Relaxed structures: Pmmm KAuO2(001) on Fddd RuAl2(111)

8 cells of KAuO2(001) on 4 of RuAl2(111), with [1-10] along [1-21]; the film is strained by +4.8% and +0.1% in the plane and −1.0% along its normal. The learned potential PET-MAD placed the film on the substrate, for up to three pairs of terminations. DFT then relaxed up to 6 Å on each side of the interface, with the rest of the substrate held and the rest of the film rigid, and the same atoms of each slab alone.

The interface (96 Al, 32 Au, 32 K, 64 O and 48 Ru atoms), relaxed in r2SCAN+rVV10:
272
Lattice="8.0516 -4.8304 0 2.3885 9.6608 0 0 0 60.48" pbc="T T F"
Al 6.112 -1.889 6.913
Al 2.683 2.941 6.913
Al 7.306 2.941 6.913
Al 3.878 7.772 6.913
Al 3.995 0.2 7.534
Al 8.617 0.2 7.534
Al 5.189 5.03 7.534
Al 9.812 5.03 7.534
Ru 8.389 -2.287 7.962
Ru 4.96 2.543 7.962
Ru 9.583 2.543 7.962
Ru 6.154 7.374 7.962
Ru 1.483 -0.363 8.932
Ru 6.106 -0.363 8.932
Ru 2.678 4.467 8.932
Ru 7.301 4.467 8.932
Al 6.089 -2.968 9.182
Al 2.66 1.862 9.182
Al 7.283 1.862 9.182
Al 3.855 6.693 9.182
Al 3.76 -0.879 10.037
Al 8.383 -0.879 10.037
Al 4.954 3.951 10.037
Al 9.577 3.951 10.037
Al 0.369 1.378 10.406
Al 4.992 1.378 10.406
Al 1.563 6.208 10.406
Al 6.186 6.208 10.406
Al 6.1 -1.473 11.308
Al 2.672 3.358 11.308
Al 7.295 3.358 11.308
Al 3.866 8.188 11.308
Ru 2.622 0.806 11.644
Ru 7.245 0.806 11.644
Ru 3.817 5.637 11.644
Ru 8.44 5.637 11.644
Ru 3.737 -2.032 12.538
Ru 8.36 -2.032 12.538
Ru 4.931 2.799 12.538
Ru 9.554 2.799 12.538
Al 0.254 0.249 12.829
Al 4.877 0.249 12.829
Al 1.448 5.08 12.829
Al 6.071 5.08 12.829
Al 5.994 -2.59 13.747
Al 2.565 2.241 13.747
Al 7.188 2.241 13.747
Al 3.759 7.071 13.747
Al 2.597 -0.33 14.084
Al 7.22 -0.33 14.084
Al 3.791 4.5 14.084
Al 8.414 4.5 14.084
Al 8.337 -3.169 15.003
Al 4.909 1.661 15.003
Al 9.531 1.661 15.003
Al 6.103 6.492 15.003
Ru 4.854 -0.888 15.294
Ru 1.425 3.942 15.294
Ru 6.048 3.942 15.294
Ru 2.62 8.773 15.294
Ru 2.543 1.103 16.213
Ru 7.165 1.103 16.213
Ru 3.737 5.934 16.213
Ru 8.36 5.934 16.213
Al 2.488 -1.446 16.503
Al 7.111 -1.446 16.503
Al 3.682 3.385 16.503
Al 8.305 3.385 16.503
Al 0.177 0.545 17.422
Al 4.8 0.545 17.422
Al 1.371 5.376 17.422
Al 5.994 5.376 17.422
Al 4.831 -2.025 17.759
Al 1.403 2.805 17.759
Al 6.026 2.805 17.759
Al 2.597 7.636 17.759
Al 2.52 -0.034 18.678
Al 7.143 -0.034 18.678
Al 3.714 4.796 18.678
Al 8.337 4.796 18.678
Ru 7.088 -2.583 18.969
Ru 3.66 2.247 18.969
Ru 8.283 2.247 18.969
Ru 4.854 7.077 18.969
Ru 4.777 -0.592 19.888
Ru 1.348 4.239 19.888
Ru 5.971 4.239 19.888
Ru 2.543 9.069 19.888
Al 1.294 1.689 20.178
Al 5.917 1.689 20.178
Al 2.488 6.519 20.178
Al 7.111 6.519 20.178
Al 2.411 -1.15 21.097
Al 7.034 -1.15 21.097
Al 3.605 3.68 21.097
Al 8.228 3.68 21.097
Al 7.066 -3.721 21.434
Al 3.637 1.11 21.434
Al 8.26 1.11 21.434
Al 4.831 5.94 21.434
Al 4.754 -1.729 22.353
Al 1.326 3.101 22.353
Al 5.949 3.101 22.353
Al 2.52 7.931 22.353
Ru 1.271 0.552 22.644
Ru 5.894 0.552 22.644
Ru 2.466 5.382 22.644
Ru 7.089 5.382 22.644
Ru 7.017 -2.28 23.541
Ru 3.589 2.553 23.547
Ru 8.211 2.553 23.542
Ru 4.783 7.381 23.545
Al 3.537 0.001 23.874
Al 8.164 -0.001 23.867
Al 4.731 4.828 23.874
Al 9.355 4.832 23.872
Al 1.211 1.986 24.767
Al 5.834 1.998 24.769
Al 2.409 6.816 24.769
Al 7.039 6.824 24.77
Al 1.264 -0.6 25.141
Al 5.886 -0.589 25.126
Al 2.458 4.228 25.147
Al 7.081 4.239 25.143
Al 6.985 -3.322 25.998
Al 3.545 1.525 25.989
Al 8.174 1.519 25.977
Al 4.753 6.348 25.983
Ru 8.158 -1.092 26.243
Ru 3.539 -1.085 26.261
Ru 4.733 3.749 26.281
Ru 9.354 3.74 26.253
Ru 1.259 0.835 27.236
Ru 5.87 0.86 27.211
Ru 2.439 5.669 27.231
Ru 7.078 5.683 27.236
Al 5.66 -1.635 27.609
Al 6.862 3.189 27.628
Al 3.403 8.007 27.626
Al 2.195 3.181 27.65
Al 8.127 0.403 28.231
Al 3.564 0.457 28.273
Al 9.373 5.227 28.276
Al 4.741 5.333 28.286
K 5.719 -2.844 31.316
K 1.701 -0.421 31.318
K 4.991 3.022 31.268
K 9.098 0.787 31.401
O 7.75 -4.101 32.582
O 3.728 -1.679 32.57
O 7.396 -1.071 32.569
O 3.356 1.339 32.572
O 7 1.945 32.572
O 3.035 4.369 32.589
O 6.543 4.956 32.565
O 2.593 7.389 32.595
Au 7.609 -2.578 33.878
Au 3.583 -0.168 33.877
Au 7.153 0.431 33.876
Au 3.15 2.846 33.884
Au 6.803 3.46 33.872
Au 2.841 5.881 33.897
Au 6.298 6.462 33.871
Au 2.297 8.885 33.893
O 7.763 -4.089 35.204
O 3.751 -1.685 35.193
O 7.388 -1.071 35.198
O 3.354 1.334 35.2
O 6.985 1.947 35.194
O 2.99 4.359 35.209
O 6.553 4.962 35.191
O 2.563 7.384 35.213
K 5.784 -2.884 36.738
K 1.758 -0.469 36.738
K 5.375 0.135 36.738
K 8.991 0.738 36.738
K 1.349 2.55 36.738
K 4.965 3.154 36.738
K 8.582 3.757 36.738
K 4.556 6.173 36.738
O 7.797 -4.094 38.283
O 3.772 -1.679 38.283
O 7.388 -1.075 38.283
O 3.362 1.34 38.283
O 6.979 1.944 38.283
O 2.953 4.359 38.283
O 6.569 4.963 38.283
O 2.543 7.378 38.283
Au 7.592 -2.585 39.612
Au 3.567 -0.17 39.612
Au 7.183 0.434 39.612
Au 3.157 2.849 39.612
Au 6.774 3.453 39.612
Au 2.748 5.868 39.612
Au 6.364 6.472 39.612
Au 2.338 8.887 39.612
O 7.798 -4.092 40.942
O 3.772 -1.677 40.942
O 7.388 -1.073 40.942
O 3.362 1.342 40.942
O 6.979 1.946 40.942
O 2.953 4.361 40.942
O 6.57 4.965 40.942
O 2.544 7.38 40.942
K 5.784 -2.884 42.486
K 1.758 -0.469 42.486
K 5.375 0.135 42.486
K 8.991 0.738 42.486
K 1.349 2.55 42.486
K 4.965 3.154 42.486
K 8.582 3.757 42.486
K 4.556 6.173 42.486
O 7.797 -4.094 44.03
O 3.772 -1.679 44.03
O 7.388 -1.075 44.03
O 3.362 1.34 44.03
O 6.979 1.944 44.03
O 2.953 4.359 44.03
O 6.569 4.963 44.03
O 2.543 7.378 44.03
Au 7.592 -2.585 45.36
Au 3.567 -0.17 45.36
Au 7.183 0.434 45.36
Au 3.157 2.849 45.36
Au 6.774 3.453 45.36
Au 2.748 5.868 45.36
Au 6.364 6.472 45.36
Au 2.338 8.887 45.36
O 7.798 -4.092 46.689
O 3.772 -1.677 46.689
O 7.388 -1.073 46.689
O 3.362 1.342 46.689
O 6.979 1.946 46.689
O 2.953 4.361 46.689
O 6.57 4.965 46.689
O 2.544 7.38 46.689
K 5.784 -2.884 48.233
K 1.758 -0.469 48.233
K 5.375 0.135 48.233
K 8.991 0.738 48.233
K 1.349 2.55 48.233
K 4.965 3.154 48.233
K 8.582 3.757 48.233
K 4.556 6.173 48.233
O 7.792 -4.096 49.781
O 3.767 -1.68 49.781
O 7.381 -1.078 49.78
O 3.355 1.338 49.78
O 6.974 1.942 49.781
O 2.948 4.358 49.781
O 6.562 4.96 49.78
O 2.536 7.376 49.78
Au 7.536 -2.594 51.106
Au 3.51 -0.179 51.106
Au 7.242 0.443 51.106
Au 3.216 2.858 51.106
Au 6.717 3.444 51.106
Au 2.692 5.859 51.106
Au 6.424 6.481 51.106
Au 2.398 8.896 51.106
O 7.807 -4.092 52.43
O 3.781 -1.677 52.43
O 7.393 -1.074 52.424
O 3.367 1.342 52.424
O 6.988 1.946 52.43
O 2.962 4.361 52.43
O 6.574 4.965 52.424
O 2.549 7.38 52.424
K 5.378 0.138 53.591
K 1.353 2.554 53.591
K 8.585 3.761 53.591
K 4.56 6.176 53.591

The strained slab of Pmmm KAuO2(001) alone (32 Au, 32 K and 64 O atoms), relaxed in r2SCAN+rVV10:
128
Lattice="8.0516 -4.8304 0 2.3885 9.6608 0 0 0 35.84" pbc="T T F"
K 5.785 -2.886 6.846
K 1.759 -0.47 6.846
K 8.992 0.737 6.846
K 4.966 3.152 6.846
O 7.799 -4.094 7.989
O 3.773 -1.679 7.989
O 7.39 -1.075 7.983
O 3.364 1.34 7.983
O 6.98 1.944 7.989
O 2.954 4.359 7.989
O 6.571 4.963 7.983
O 2.545 7.378 7.983
Au 7.637 -2.578 9.307
Au 3.611 -0.163 9.307
Au 7.137 0.426 9.307
Au 3.111 2.841 9.307
Au 6.818 3.46 9.307
Au 2.793 5.875 9.307
Au 6.318 6.464 9.307
Au 2.292 8.879 9.307
O 7.793 -4.095 10.627
O 3.768 -1.68 10.627
O 7.384 -1.076 10.627
O 3.359 1.339 10.627
O 6.975 1.943 10.627
O 2.949 4.358 10.627
O 6.566 4.962 10.627
O 2.54 7.377 10.627
K 5.782 -2.887 12.172
K 1.756 -0.471 12.172
K 5.373 0.132 12.172
K 8.989 0.736 12.172
K 1.347 2.548 12.172
K 4.963 3.151 12.172
K 8.58 3.755 12.172
K 4.554 6.17 12.172
O 7.795 -4.096 13.717
O 3.769 -1.681 13.717
O 7.386 -1.077 13.717
O 3.36 1.338 13.717
O 6.976 1.942 13.717
O 2.951 4.357 13.717
O 6.567 4.961 13.717
O 2.541 7.376 13.717
Au 7.59 -2.587 15.046
Au 3.564 -0.172 15.046
Au 7.181 0.432 15.046
Au 3.155 2.847 15.046
Au 6.771 3.451 15.046
Au 2.746 5.866 15.046
Au 6.362 6.47 15.046
Au 2.336 8.885 15.046
O 7.795 -4.094 16.376
O 3.769 -1.679 16.376
O 7.386 -1.075 16.376
O 3.36 1.34 16.376
O 6.977 1.944 16.376
O 2.951 4.359 16.376
O 6.567 4.963 16.376
O 2.542 7.378 16.376
K 5.782 -2.887 17.92
K 1.756 -0.471 17.92
K 5.373 0.132 17.92
K 8.989 0.736 17.92
K 1.347 2.548 17.92
K 4.963 3.151 17.92
K 8.58 3.755 17.92
K 4.554 6.17 17.92
O 7.795 -4.096 19.464
O 3.769 -1.681 19.464
O 7.386 -1.077 19.464
O 3.36 1.338 19.464
O 6.976 1.942 19.464
O 2.951 4.357 19.464
O 6.567 4.961 19.464
O 2.541 7.376 19.464
Au 7.59 -2.587 20.794
Au 3.564 -0.172 20.794
Au 7.181 0.432 20.794
Au 3.155 2.847 20.794
Au 6.771 3.451 20.794
Au 2.746 5.866 20.794
Au 6.362 6.47 20.794
Au 2.336 8.885 20.794
O 7.795 -4.094 22.123
O 3.769 -1.679 22.123
O 7.386 -1.075 22.123
O 3.36 1.34 22.123
O 6.977 1.944 22.123
O 2.951 4.359 22.123
O 6.567 4.963 22.123
O 2.542 7.378 22.123
K 5.782 -2.887 23.667
K 1.756 -0.471 23.667
K 5.373 0.132 23.667
K 8.989 0.736 23.667
K 1.347 2.548 23.667
K 4.963 3.151 23.667
K 8.58 3.755 23.667
K 4.554 6.17 23.667
O 7.79 -4.098 25.215
O 3.764 -1.683 25.215
O 7.379 -1.08 25.214
O 3.353 1.336 25.214
O 6.971 1.94 25.215
O 2.946 4.355 25.215
O 6.56 4.958 25.214
O 2.534 7.374 25.214
Au 7.534 -2.596 26.54
Au 3.508 -0.181 26.54
Au 7.24 0.441 26.54
Au 3.214 2.856 26.54
Au 6.715 3.442 26.54
Au 2.69 5.857 26.54
Au 6.422 6.479 26.54
Au 2.396 8.894 26.54
O 7.805 -4.094 27.864
O 3.779 -1.679 27.864
O 7.391 -1.076 27.859
O 3.365 1.34 27.859
O 6.986 1.944 27.864
O 2.96 4.359 27.864
O 6.572 4.962 27.859
O 2.546 7.378 27.859
K 5.376 0.136 29.026
K 1.35 2.552 29.026
K 8.583 3.759 29.026
K 4.558 6.174 29.026
